Relaxed crystal structures

Na2GaBO4 (I-4), relaxed in r2SCAN:
{"group": "I-4", "cell": {"a": 4.93, "c": 6.96}, "sites": [["B", "2a", 0, 0, 0], ["Ga", "2c", 0, 0.5, 0.25], ["Na", "2b", 0, 0, 0.5], ["Na", "2d", 0, 0.5, 0.75], ["O", "8g", 0.1426, 0.2116, 0.1154]]}

Na2GaBO4 (Pc), relaxed in r2SCAN:
{"group": "Pn", "cell": {"a": 6.976, "b": 4.989, "c": 4.925, "beta": 90.22}, "sites": [["B", "2a", 0.125, 0.801, 0], ["Ga", "2a", 0.3747, 0.2983, -0.0048], ["Na", "2a", 0.124, 0.2027, 0.472], ["Na", "2a", 0.8775, 0.2807, -0.0202], ["O", "2a", 0.0907, 0.7698, 0.2973], ["O", "2a", 0.9462, 0.7188, 0.8574], ["O", "2a", 0.1626, 0.0893, 0.9334], ["O", "2a", 0.3012, 0.6483, 0.9256]]}

Na2AuBO4 (P42/m), relaxed in r2SCAN:
{"group": "P4_2/m", "cell": {"a": 4.619, "c": 8.642}, "sites": [["B", "2e", 0, 0, 0.25], ["Au", "2c", 0, 0.5, 0], ["Na", "2d", 0, 0.5, 0.5], ["Na", "2f", 0.5, 0.5, 0.25], ["O", "8k", 0.1588, 0.2186, 0.157]]}

NaBO2 (P21/c), relaxed in r2SCAN:
{"group": "P2_1/c", "cell": {"a": 3.323, "b": 12.432, "c": 4.314, "beta": 99.75}, "sites": [["Na", "4e", 0.1892, 0.0821, 0.2826], ["B", "4e", 0.3032, 0.6948, 0.7126], ["O", "4e", 0.1928, 0.5994, 0.7993], ["O", "4e", 0.3661, 0.7122, 0.3999]]}

NaBO2 (P21/c), relaxed in r2SCAN:
{"group": "P2_1/c", "cell": {"a": 6.603, "b": 4.319, "c": 6.506, "beta": 108.25}, "sites": [["Na", "4e", 0.3376, 0.7069, 0.0882], ["B", "4e", 0.111, 0.2455, 0.7652], ["O", "4e", 0.3044, 0.348, 0.789], ["O", "4e", 0.0737, 0.9223, 0.7588]]}

NaBO2 (R-3c), relaxed in PBEsol:
{"group": "R-3c", "cell": {"a": 11.9, "c": 6.386}, "sites": [["Na", "18e", 0.4375, 0, 0.25], ["B", "18e", 0.1211, 0, 0.25], ["O", "18e", 0.2315, 0, 0.25], ["O", "18e", 0.8833, 0, 0.25]]}

NaBO2 (P21/c), relaxed in PBEsol:
{"group": "P2_1/c", "cell": {"a": 6.583, "b": 4.335, "c": 6.564, "beta": 106.87}, "sites": [["Na", "4e", 0.3381, 0.715, 0.0866], ["B", "4e", 0.1113, 0.2522, 0.7678], ["O", "4e", 0.3061, 0.3557, 0.7972], ["O", "4e", 0.0751, 0.9288, 0.7618]]}
